Relaxed surfaces of HfO2 (Pbca)

Miller indices refer to the conventional cell with roughly a = 20.2 Å, b = 5.2 Å, c = 5.3 Å. A slab's termination, or an adsorbate's site, needn't be the most stable one. Unless it was free, the lattice is the bulk crystal's, which may come from another functional.

A (311) slab (64 Hf and 128 O atoms), relaxed in r2SCAN with the first 80 atoms held:
192
Lattice="7.4008 0 0 3.4417 23.0784 0 0 0 28.748" pbc="T T F"
O 2.384 10.04 11.714
O 9.148 16.548 11.774
Hf 3.142 11.942 11.857
O 4.33 4.118 11.971
Hf 6.539 11.793 12.128
O 3.68 6.985 12.169
O 3.554 21.28 12.26
O 7.402 7.466 12.408
O 8.488 12.633 12.413
O 6.865 1.048 12.497
O 6.697 15.354 12.525
O 3.066 1.546 12.661
Hf 2.009 8.284 12.716
O 4.885 13.039 12.745
O 6.045 18.242 12.683
Hf 5.122 2.386 12.944
O 4.221 15.944 12.875
Hf 5.411 8.137 12.984
O 9.724 18.703 12.96
O 6.815 3.52 13.062
O 6.137 10.053 13.116
Hf 1.118 2.237 13.216
Hf 7.602 5.406 13.248
Hf 4.314 19.549 13.217
O 1.89 4.133 13.371
O 6.028 20.676 13.361
Hf 3.604 5.26 13.515
Hf 7.717 19.402 13.484
Hf 6.8 22.571 13.516
O 9.182 14.756 13.616
Hf 2.507 16.671 13.749
O 8.504 21.288 13.67
O 5.595 6.106 13.772
Hf 10.198 22.422 13.788
O 3.697 8.865 13.857
O 1.873 6.566 14.049
O 3.033 11.77 13.987
Hf 5.91 16.524 14.016
O 1.41 0.184 14.071
O 5.013 0.682 14.235
O 8.622 9.454 14.207
O 6.832 12.175 14.319
O 7.917 17.342 14.324
O 4.364 3.529 14.472
Hf 8.78 13.015 14.604
O 4.238 17.824 14.563
O 3.588 20.69 14.761
Hf 4.776 12.866 14.876
O 6.171 8.261 14.958
O 5.534 14.769 15.018
Hf 6.929 10.163 15.1
O 0.716 2.339 15.215
O 7.467 5.206 15.412
Hf 2.925 10.014 15.372
O 7.341 19.501 15.504
O 3.788 5.687 15.652
O 4.873 10.854 15.656
O 6.692 22.347 15.741
O 3.083 13.575 15.768
O 9.832 16.463 15.927
O 10.295 22.845 15.904
Hf 5.795 6.505 15.96
O 8.672 11.26 15.989
O 8.008 14.165 16.119
Hf 1.507 0.607 16.188
Hf 1.797 6.358 16.227
O 6.11 16.924 16.204
O 3.201 1.741 16.306
O 2.523 8.274 16.36
Hf 4.905 0.458 16.46
Hf 3.988 3.627 16.491
Hf 8.101 17.77 16.461
O 5.677 2.354 16.615
O 9.815 18.897 16.605
Hf 4.103 17.623 16.728
Hf 7.391 3.481 16.759
Hf 3.186 20.792 16.759
O 5.568 12.977 16.859
O 4.89 19.509 16.914
Hf 6.294 14.892 16.992
O 2.778 15.301 7.603
O 6.625 15.457 7.836
O 8.411 12.984 7.905
O 5.771 11.706 8.345
Hf 8.5 16.294 8.327
O 5.382 18.123 8.43
Hf 4.59 16.363 8.488
O 7.98 5.798 8.731
Hf 6.652 13.466 8.655
Hf 2.624 13.592 8.919
O 7.359 8.845 8.979
O 7.17 23.012 9.025
O 3.706 9.07 9.113
O 4.64 14.256 9.163
O 2.821 17.237 9.166
O 3.08 2.918 9.323
O 6.717 3.205 9.396
Hf 5.654 10.079 9.488
O 8.528 14.848 9.642
O 7.809 17.711 9.553
O 9.617 20.174 9.58
Hf 1.296 4.235 9.702
O 3.096 5.367 9.712
O 2.541 11.709 9.744
Hf 1.686 9.839 9.787
O 5.864 20.567 9.792
O 5.489 5.944 9.875
Hf 4.716 3.985 9.997
Hf 7.873 21.448 9.981
O 9.679 22.594 10.004
Hf 7.276 7.009 10.107
Hf 3.84 7.221 10.116
O 1.225 0.077 10.187
Hf 6.037 18.552 10.313
Hf 3.881 21.202 10.275
Hf 2.993 1.123 10.416
Hf 6.959 1.368 10.397
O 5.261 16.498 10.387
O 1.833 7.87 10.567
O 7.374 10.758 10.571
O 6.643 13.536 10.728
Hf 9.482 18.398 10.718
O 5.502 8.32 10.847
O 5.008 1.978 10.871
O 4.858 11.18 11.015
O 1.213 2.478 11.053
O 3.007 13.907 11.079
O 4.099 19.106 11.077
O 8.022 5.308 11.239
O 7.793 19.564 11.305
Hf 4.965 14.766 11.371
O 7.259 22.5 11.548
Hf 8.382 14.674 11.717
O 2.018 4.316 16.985
O 7.468 7.115 17.041
Hf 6.626 20.65 17.015
Hf 2.355 14.763 17.23
O 5.68 4.78 17.301
O 6.818 10.018 17.261
O 8.639 21.501 17.308
O 4.954 7.536 17.462
O 4.864 21.995 17.496
O 3.181 10.405 17.578
O 4.3 15.62 17.573
O 0.71 1.712 17.753
O 8.037 16.071 17.82
Hf 5.16 11.144 17.904
O 7.344 18.873 18.05
O 1.963 13.023 18.245
O 2.446 6.499 18.281
Hf 3.251 8.402 18.311
Hf 8.564 11.007 18.304
O 4.527 0.589 18.463
O 3.893 3.376 18.566
Hf 6.671 8.121 18.625
O 3.666 17.793 18.762
O 7.665 3.964 18.876
O 8.638 8.999 18.905
O 3.097 20.638 18.938
O 4.995 9.338 19.143
O 6.817 11.814 19.103
O 6.221 14.766 19.088
O 6.73 21.096 19.107
Hf 2.38 4.602 19.176
Hf 5.625 4.664 19.42
O 4.404 12.333 19.449
O 2.495 15.232 19.428
Hf 4.779 21.751 19.573
Hf 8.743 21.977 19.576
Hf 0.428 1.924 19.725
O 6.505 6.466 19.679
Hf 7.941 15.918 19.863
Hf 4.388 16.139 19.94
O 10.511 23.029 19.858
O 2.072 0.527 19.961
Hf 3.875 1.652 20.033
Hf 6.985 19.106 20.001
Hf 2.651 13.154 20.13
O 6.226 17.128 20.101
O 3.918 5.263 20.244
O 1.856 11.414 20.201
O 5.86 2.704 20.254
Hf 6.096 13.256 20.305
O 8.626 17.741 20.329
Hf 3.015 18.908 20.282
O 2.096 2.948 20.437
O 4.994 19.903 20.583
O 8.639 20.182 20.665
O 7.939 14.095 20.89
O 4.577 0.097 20.98
O 4.45 14.293 21.028
O 3.727 17.35 21.295

A (211) slab (48 Hf and 96 O atoms), relaxed in r2SCAN:
144
Lattice="7.4008 0 0 -0.1725 21.5449 0 0 0 26.1588" pbc="T T F"
O 7.1 13.381 7.614
O 3.586 13.604 7.743
O 0.416 10.411 7.809
O 2.265 16.276 7.903
Hf 5.435 14.5 8.177
Hf 1.465 14.561 8.291
O 6.451 18.508 8.648
O 2.903 7.721 8.786
O 6.544 8.018 8.841
O 7.132 15.575 8.794
O 2.876 18.873 8.805
O 3.543 4.781 8.866
O 2.909 10.16 8.853
O 5.312 10.776 8.936
Hf 1.131 9.02 9.023
Hf 7.14 11.75 9.025
O 1.559 21.442 8.972
Hf 3.619 11.998 9.077
O 4.7 16.115 9.129
Hf 4.78 19.584 9.226
Hf 4.548 8.865 9.34
Hf 0.822 19.687 9.324
O 1.646 12.705 9.378
O 5.35 13.251 9.65
Hf 2.876 16.96 9.69
O 5.968 2.056 9.807
O 6.45 20.681 9.847
O 2.235 2.483 9.94
O 6.031 4.499 9.893
O 1.026 5.078 9.941
Hf 4.229 3.368 10.04
Hf 2.808 6.11 10.105
Hf 6.76 6.359 10.086
O 2.087 15.064 10.142
Hf 6.416 16.924 10.146
O 4.016 21.182 10.163
Hf 0.253 3.173 10.321
O 0.95 17.721 10.345
O 0.459 10.309 10.394
O 4.805 7.054 10.474
O 1.053 7.529 10.593
O 4.697 18.198 10.622
Hf 2.398 0.551 10.738
O 3.547 12.145 11.105
Hf 5.845 0.487 11.181
O 1.444 20.113 11.186
O 4.214 9.386 11.256
O 7.257 12.616 11.3
O 0.469 1.241 11.419
O 3.6 4.625 11.447
Hf 1.811 13.487 11.484
O 6.058 15.322 11.464
O 4.132 1.716 11.607
Hf 5.302 13.44 11.826
O 2.876 17.174 12.047
O 6.653 6.374 12.166
O -0.015 3.595 12.262
O 2.923 6.896 12.325
O 6.647 17.65 12.277
Hf 0.07 10.787 12.436
O 3.539 14.323 12.391
Hf 1.213 18.485 12.447
Hf 4.93 7.781 12.47
O 6.642 8.895 12.469
O 5.356 20.292 12.46
Hf 0.986 7.639 12.736
O 1.76 9.524 12.67
Hf 3.433 10.698 12.729
O 1.057 14.888 12.738
Hf 4.585 18.382 12.764
O 5.444 11.53 12.86
O 1.782 12.026 13.012
O 2.35 0.626 13.147
O 6.088 1.122 13.299
Hf 0.699 1.954 13.43
Hf 3.146 5.013 13.423
Hf 6.776 15.815 13.395
O 2.902 19.309 13.421
O 2.372 3.127 13.489
Hf 4.062 1.864 13.722
O 4.891 3.757 13.69
Hf 6.603 4.871 13.689
O 6.004 13.905 13.699
Hf 2.746 15.712 13.712
O 1.209 5.756 13.834
O 0.42 19.874 13.768
O 4.146 9.057 13.897
O 4.713 16.547 13.882
O 4.88 6.278 13.992
O 1.083 17.023 14.111
Hf 6.058 20.757 14.333
O -0.001 10.936 14.552
O 0.531 8.027 14.712
O 3.662 11.411 14.74
O 5.302 18.874 14.694
Hf 2.148 20.71 14.675
O 4.276 0.036 14.859
O 7.319 3.266 14.903
Hf 5.687 12.165 14.978
O 2.515 14.084 14.972
O 0.584 0.507 15.054
Hf 1.734 12.101 15.421
O 6.663 15.998 15.537
O 3.079 5.123 15.566
O 6.728 5.597 15.685
O 3.672 2.343 15.765
Hf 3.878 9.479 15.838
O 3.01 16.475 15.813
O -0.056 13.015 15.996
Hf 4.944 17.273 16.013
O 1.872 19.133 16.017
Hf 4.773 6.293 16.073
Hf 1.324 6.542 16.054
Hf 7.304 9.284 16.119
O 3.106 7.574 16.217
O 1.897 10.169 16.219
O 5.502 8.153 16.266
O 4.91 13.515 16.312
O 5.565 10.596 16.352
Hf 1.083 17.236 16.469
O 6.01 20.946 16.509
Hf 6.984 3.787 16.819
Hf 3.137 14.51 16.835
O 2.313 21.492 16.78
Hf 6.58 14.613 16.932
O 6.66 18.082 17.029
Hf 0.513 0.654 17.082
Hf 4.392 0.901 17.134
Hf 3 3.632 17.135
O 6.221 1.876 17.223
O 2.4 12.755 17.187
O 1.223 2.492 17.306
O 4.988 4.634 17.318
O 0.589 7.871 17.293
O 1.229 4.931 17.373
O 1.083 15.323 17.353
O 4.228 18.622 17.365
O 4.909 15.689 17.511
Hf 2.494 19.636 17.868
Hf 5.925 19.697 17.982
O 3.716 2.24 18.35
O 1.694 17.921 18.256
O 0.373 20.593 18.416
O 4.26 20.816 18.544

A (410) slab (48 Hf and 96 O atoms), relaxed in r2SCAN:
144
Lattice="5.2938 0 0 0 28.938 0 0 0 24.4625" pbc="T T F"
O 0.076 5.965 7.625
O 2.582 6.045 7.572
O 0.954 13.243 7.579
O 3.469 13.21 7.645
O 2.571 20.434 7.625
O 0.065 20.514 7.572
O 1.693 27.712 7.579
O 4.472 27.679 7.645
O 2.871 3.08 7.699
O 3.714 10.231 7.741
O 5.07 17.549 7.699
O 4.227 24.7 7.741
O 0.279 2.465 7.913
O 1.12 9.713 7.912
O 2.368 16.934 7.913
O 1.527 24.182 7.912
Hf 0.386 0.395 7.969
Hf 1.257 7.642 7.96
Hf 2.261 14.864 7.969
Hf 1.39 22.111 7.96
Hf 1.347 4.319 8.076
Hf 2.281 11.547 8.098
Hf 1.3 18.788 8.076
Hf 0.366 26.016 8.098
O 4.029 0.718 9.082
O 4.912 7.937 9.1
O 3.912 15.187 9.082
O 3.028 22.406 9.1
Hf 3.908 6.141 9.167
Hf 4.91 13.377 9.189
Hf 4.033 20.61 9.167
Hf 3.03 27.846 9.189
Hf 3.912 2.751 9.319
Hf 4.826 9.975 9.347
Hf 4.029 17.22 9.319
Hf 3.114 24.444 9.347
O 1.402 0.267 9.598
O 5.171 4.421 9.642
O 2.284 7.53 9.582
O 1.245 14.736 9.598
O 2.769 18.89 9.642
O 0.363 21.999 9.582
O 0.893 11.643 9.696
O 1.754 26.112 9.696
O 2.509 4.505 9.768
O 3.535 11.757 9.763
O 0.138 18.974 9.768
O 4.406 26.226 9.763
O 2.719 2.31 11.095
O 3.552 9.521 11.116
O 5.222 16.779 11.095
O 4.389 23.99 11.116
O 0.091 2.249 11.178
O 0.913 9.487 11.154
O 2.556 16.718 11.178
O 1.734 23.956 11.154
O 3.88 6.524 11.262
O 4.9 13.792 11.277
O 4.061 20.993 11.262
O 3.041 28.261 11.277
Hf 1.283 4.003 11.449
Hf 1.364 18.472 11.449
Hf 2.228 11.226 11.451
Hf 0.419 25.695 11.451
Hf 2.266 7.823 11.631
Hf 0.381 22.292 11.631
Hf 1.352 0.593 11.652
Hf 1.294 15.062 11.652
O 1.228 6.045 11.764
O 2.225 13.258 11.808
O 1.419 20.514 11.764
O 0.422 27.727 11.808
O 4.872 4.268 12.654
O 3.875 11.481 12.698
O 3.069 18.737 12.654
O 4.066 25.95 12.698
Hf 3.941 2.464 12.811
Hf 4.913 9.703 12.832
Hf 3.999 16.933 12.811
Hf 3.028 24.172 12.832
Hf 4.875 6.3 13.011
Hf 3.93 13.523 13.013
Hf 3.066 20.769 13.011
Hf 4.011 27.992 13.013
O 2.253 3.734 13.185
O 1.233 11.002 13.201
O 0.394 18.203 13.185
O 1.414 25.471 13.201
O 5.203 0.808 13.285
O 0.905 8.005 13.346
O 3.56 8.039 13.308
O 2.738 15.277 13.285
O 1.742 22.474 13.346
O 4.381 22.508 13.308
O 2.575 0.747 13.368
O 0.072 15.216 13.368
O 0.888 5.769 14.7
O 5.156 13.021 14.695
O 1.759 20.238 14.7
O 2.785 27.49 14.695
O 3.54 5.883 14.767
O 2.524 13.105 14.82
O 4.401 20.352 14.767
O 0.122 27.574 14.82
O 3.892 2.79 14.864
O 4.931 9.996 14.88
O 4.049 17.259 14.864
O 3.01 24.465 14.88
Hf 1.382 0.306 15.144
Hf 2.179 7.551 15.115
Hf 1.265 14.775 15.144
Hf 0.468 22.02 15.115
Hf 2.263 4.149 15.273
Hf 1.261 11.385 15.295
Hf 0.383 18.618 15.273
Hf 1.386 25.854 15.295
O 1.265 2.339 15.38
O 2.265 9.589 15.362
O 1.382 16.808 15.38
O 0.381 24.058 15.362
Hf 4.928 5.979 16.364
Hf 3.994 13.207 16.386
Hf 3.013 20.448 16.364
Hf 3.947 27.676 16.386
O 5.015 0.592 16.55
Hf 4.908 2.662 16.494
Hf 3.904 9.884 16.503
O 2.926 15.061 16.55
Hf 3.033 17.131 16.494
Hf 4.037 24.353 16.503
O 3.767 7.814 16.551
O 4.174 22.283 16.551
O 1.067 7.295 16.721
O 1.58 21.764 16.721
O 0.822 4.316 16.817
O 2.723 11.561 16.838
O 0.224 14.446 16.763
O 1.825 18.785 16.817
O 5.217 26.03 16.838
O 2.423 28.915 16.763
O 3.601 4.283 16.883
O 5.229 11.481 16.89
O 4.34 18.752 16.883
O 2.712 25.95 16.89

A (301) slab (48 Hf and 96 O atoms), relaxed in r2SCAN:
144
Lattice="5.1718 0 0 0 25.7228 0 0 0 27.5919" pbc="T T F"
O 0.419 19.246 7.409
O 0.306 0.116 7.735
O 1.626 12.927 7.702
O 0.9 6.672 8.045
Hf 0.327 14.354 8.196
O 1.335 16.21 8.183
O 1.213 9.958 8.399
O 3.998 15.989 8.449
Hf 2.205 8.126 8.481
Hf 0.221 20.944 8.467
O 1.258 22.868 8.542
O 3.706 9.758 8.731
Hf 5.156 17.737 8.68
O 3.975 22.514 8.746
Hf 0.209 1.846 8.771
O 1.238 3.746 8.766
Hf 2.572 11.558 8.857
O 4.176 12.994 8.928
O 3.979 3.42 9.021
Hf 5.111 24.342 9.032
Hf 5.143 5.312 9.202
O 3.53 6.773 9.237
O 4.324 19.622 9.503
O 1.754 20.631 9.664
O 4.42 0.565 9.937
O 1.815 1.563 9.898
Hf 2.513 15.994 9.936
O 0.992 14.441 10.015
Hf 0.046 9.813 10.158
O 1.386 17.873 10.169
Hf 2.461 22.582 10.238
O 1.547 8.25 10.3
Hf 2.472 3.531 10.45
O 1.236 11.643 10.395
O 1.382 24.531 10.528
O 3.953 17.435 10.588
O 1.343 5.459 10.746
O 3.764 11.332 10.835
O 3.876 24.059 10.843
Hf 2.839 19.34 10.856
Hf 4.887 13.115 11.028
Hf 2.831 0.28 11.147
O 3.923 5.079 11.104
O 3.51 14.582 11.07
Hf 2.852 6.912 11.299
O 4.201 8.429 11.332
O 3.474 21.243 11.482
O 0.891 22.314 11.679
O 3.431 2.22 11.779
O 0.878 3.27 11.916
O 1.714 16.163 11.998
Hf 0.236 17.54 12.169
O 0.841 10.001 12.251
O 1.289 19.442 12.341
Hf 2.312 11.362 12.4
Hf 0.254 24.189 12.424
O 1.221 13.229 12.534
O 1.281 0.42 12.654
Hf 0.261 5.132 12.661
O 3.886 19.042 12.702
O 1.329 7.083 12.847
Hf 4.996 20.999 12.834
O 3.958 25.689 12.927
O 3.88 12.923 12.966
Hf 4.993 1.951 13.064
Hf 2.773 14.781 13.065
O 3.931 6.687 13.183
O 4.269 16.181 13.186
Hf 4.973 8.598 13.298
O 3.479 10.039 13.433
O 4.383 22.881 13.572
O 4.389 3.847 13.834
O 1.803 23.935 13.758
O 1.797 4.901 14.02
O 0.893 17.743 14.159
Hf 2.387 19.183 14.294
O 1.683 11.601 14.406
O 1.345 21.095 14.409
Hf 2.407 0.108 14.528
Hf 0.187 13 14.527
O 1.294 14.859 14.626
O 1.372 2.093 14.665
O 3.915 20.699 14.745
Hf 2.41 6.783 14.758
O 3.866 1.639 14.938
O 1.3 8.74 14.89
Hf 2.847 22.65 14.931
O 3.806 14.553 15.058
Hf 2.839 3.593 15.168
Hf 4.898 16.419 15.192
O 3.875 8.34 15.251
O 3.426 17.781 15.341
Hf 2.822 10.242 15.423
O 4.3 11.619 15.594
O 3.464 24.512 15.676
O 0.845 25.562 15.813
O 3.477 5.468 15.913
O 0.888 6.539 16.11
O 1.615 19.353 16.26
Hf 0.266 20.87 16.293
Hf 0.245 1.779 16.445
O 0.924 13.2 16.522
O 1.338 22.703 16.488
Hf 2.301 14.667 16.564
O 1.29 3.723 16.749
Hf 0.253 8.442 16.736
O 1.178 16.45 16.756
O 3.929 22.323 16.846
O 1.367 10.347 17.004
O 3.968 3.251 17.064
Hf 5.058 24.251 17.142
O 3.822 16.139 17.197
O 4.133 19.532 17.292
Hf 5.047 5.2 17.354
O 3.971 9.909 17.423
Hf 2.632 17.969 17.434
O 3.578 13.341 17.577
O 4.401 0.497 17.694
O 1.834 1.494 17.655
Hf 5.099 11.788 17.656
O 4.34 7.15 17.928
O 1.738 8.16 18.089
O 0.944 21.009 18.355
Hf 2.558 22.469 18.389
Hf 2.525 3.44 18.56
O 1.393 24.362 18.571
O 1.59 14.788 18.664
Hf 5.158 16.224 18.735
Hf 2.795 0.213 18.821
O 1.389 5.268 18.846
O 3.824 24.036 18.826
Hf 2.57 10.044 18.911
O 1.12 18.024 18.86
O 3.844 4.914 19.05
Hf 2.807 6.838 19.125
O 1.412 11.792 19.143
Hf 4.79 19.656 19.111
O 3.799 17.824 19.193
O 3.921 11.572 19.409
Hf 2.913 13.427 19.396
O 3.486 21.11 19.547
O 2.892 1.943 19.857
O 4.212 14.855 19.89
O 3.005 8.536 20.183

A (100) slab (16 Hf and 32 O atoms), relaxed in r2SCAN with the first 28 atoms held:
48
Lattice="5.1718 0 0 0 5.2938 0 0 0 34.549" pbc="T T F"
O 1.716 0.452 11.864
O 0.87 3.099 11.864
O 4.294 1.344 12.549
O 3.464 3.991 12.549
Hf 2.799 0.409 13.607
Hf 4.959 3.056 13.607
O 1.308 1.759 14.472
O 1.278 4.406 14.472
O 3.894 1.759 15.009
O 3.864 4.406 15.009
Hf 0.213 0.409 15.874
Hf 2.373 3.056 15.874
O 1.708 1.344 16.932
O 0.878 3.991 16.932
O 4.302 0.452 17.617
O 3.455 3.099 17.617
Hf 2.803 1.354 18.668
Hf 4.955 4.001 18.668
O 1.331 0.069 19.541
O 1.255 2.716 19.541
O 3.917 2.578 20.057
O 3.841 5.225 20.057
Hf 0.217 1.293 20.93
Hf 2.369 3.94 20.93
O 1.716 2.195 21.981
O 0.87 4.842 21.981
O 4.294 1.303 22.666
O 3.464 3.95 22.666
O 4.234 2.321 7.578
O 3.524 4.968 7.578
Hf 2.95 1.267 8.602
Hf 4.807 3.914 8.602
O 1.357 2.563 9.372
O 1.229 5.209 9.372
O 3.905 0.098 10.039
O 3.853 2.745 10.039
Hf 0.254 1.358 10.813
Hf 2.332 4.005 10.813
Hf 2.84 2.215 23.72
Hf 4.918 4.862 23.72
O 1.318 0.955 24.491
O 1.268 3.602 24.491
O 3.814 0.774 25.162
O 3.944 3.421 25.162
Hf 0.364 2.124 25.93
Hf 2.222 4.771 25.93
O 0.938 0.531 26.954
O 1.648 3.178 26.954

A (201) slab (48 Hf and 96 O atoms), relaxed in r2SCAN:
144
Lattice="5.1718 0 0 0 22.8372 0 0 0 29.4216" pbc="T T F"
O 1.78 7.987 7.315
O 2.306 19.926 7.431
O 1.479 16.793 7.709
O 4.083 5.188 7.834
O 0.686 14.077 8.044
Hf 0.563 9.373 8.068
Hf 2.912 6.668 8.38
O 1.521 11.143 8.391
Hf 2.577 18.209 8.445
O 4.167 10.862 8.632
O 4.325 8.031 8.669
Hf 2.374 21.301 8.839
O 1.544 3.145 8.904
Hf 0.094 12.568 9.122
Hf 0.449 15.762 9.085
O 1.274 0.224 9.168
Hf 0.092 4.435 9.318
O 3.748 22.762 9.37
O 4.125 17.329 9.459
O 1.317 6.197 9.674
O 3.28 19.788 9.792
O 0.725 20.716 9.82
Hf 2.527 1.687 9.861
O 1.248 9.053 9.86
O 4.255 14.318 9.933
Hf 2.663 10.681 10.095
O 1.372 17.917 10.066
O 4.11 3.018 10.157
O 3.819 6.038 10.28
O 1.495 12.501 10.621
O 1.751 15.409 10.581
Hf 5.014 7.69 10.695
Hf 4.971 19.173 10.722
Hf 0.071 22.528 10.805
O 3.699 9.153 11.022
O 4.06 12.024 10.976
O 1.217 1.522 11.442
O 0.801 4.388 11.385
Hf 2.952 13.892 11.401
O 3.825 1.058 11.742
Hf 2.319 5.697 11.717
Hf 2.354 17.106 11.73
O 4.373 20.94 11.844
O 1.766 10.476 12.117
Hf 4.869 2.86 12.205
O 1.31 7.515 12.154
O 1.707 21.978 12.163
O 3.616 15.624 12.369
O 3.862 18.436 12.354
O 1.321 19.053 12.357
Hf 0.334 11.848 12.526
O 3.413 4.221 12.563
O 3.932 7.17 12.582
Hf 2.854 8.973 12.987
O 1.351 13.711 12.985
O 0.958 16.625 13.016
Hf 2.792 20.452 12.998
Hf 2.32 0.824 13.25
O 4.323 10.356 13.33
O 3.938 13.273 13.27
O 1.635 5.587 13.748
O 1.201 2.707 13.792
Hf 5.021 15.085 13.822
O 3.792 2.247 14.086
Hf 0.205 6.972 14.096
Hf 0.236 18.398 14.058
O 3.41 22.16 14.112
O 1.333 8.756 14.499
O 0.976 11.709 14.522
O 0.853 0.349 14.614
Hf 2.726 4.068 14.583
O 3.912 19.737 14.718
O 1.26 20.28 14.703
Hf 2.446 13.112 14.839
O 4.319 16.831 14.807
O 4.196 5.471 14.9
O 3.839 8.424 14.923
Hf 4.967 10.208 15.326
O 1.38 14.933 15.336
O 1.761 17.857 15.31
Hf 4.935 21.619 15.364
Hf 0.151 2.095 15.599
O 3.971 14.473 15.629
O 3.537 11.593 15.674
O 0.848 6.824 16.091
O 1.234 3.907 16.151
Hf 2.852 16.356 16.172
O 4.214 0.555 16.406
O 3.82 3.469 16.437
Hf 2.318 8.207 16.435
Hf 2.38 19.566 16.424
O 1.24 10.01 16.839
Hf 4.838 5.332 16.896
O 1.759 12.959 16.859
O 1.555 1.556 17.053
O 3.851 20.964 17.065
O 1.309 21.581 17.068
Hf 0.303 14.32 17.216
O 3.406 6.704 17.305
O 3.861 9.665 17.267
O 3.465 18.039 17.259
O 0.799 19.077 17.578
Hf 2.818 0.074 17.691
Hf 2.853 11.483 17.705
O 1.347 16.122 17.68
Hf 2.22 3.288 18.021
O 4.371 12.792 18.037
O 3.955 15.658 17.98
O 1.112 5.156 18.446
O 1.473 8.027 18.399
Hf 5.101 17.49 18.617
Hf 0.158 9.49 18.727
Hf 0.201 20.844 18.7
O 3.421 1.771 18.841
O 3.677 4.679 18.8
O 1.353 11.142 19.141
Hf 2.509 6.499 19.326
O 1.061 14.162 19.264
O 3.8 22.101 19.356
O 0.917 2.862 19.489
O 3.923 8.127 19.561
Hf 2.645 15.493 19.56
O 4.447 19.302 19.602
O 1.892 20.229 19.63
O 3.855 10.983 19.748
O 1.046 22.688 19.963
Hf 5.079 12.745 20.104
O 1.424 17.255 20.052
Hf 4.723 1.418 20.336
Hf 5.078 4.612 20.299
O 3.898 16.956 20.254
O 3.628 14.035 20.518
Hf 2.798 18.716 20.583
O 1.005 6.318 20.789
O 0.847 9.15 20.753
O 3.651 6.037 21.031
Hf 2.26 10.512 21.041
Hf 2.595 21.808 20.977
O 4.485 3.103 21.378
Hf 4.609 7.807 21.353
O 1.089 11.992 21.587
O 3.692 0.387 21.712
O 2.866 20.092 21.991
O 3.392 9.193 22.107
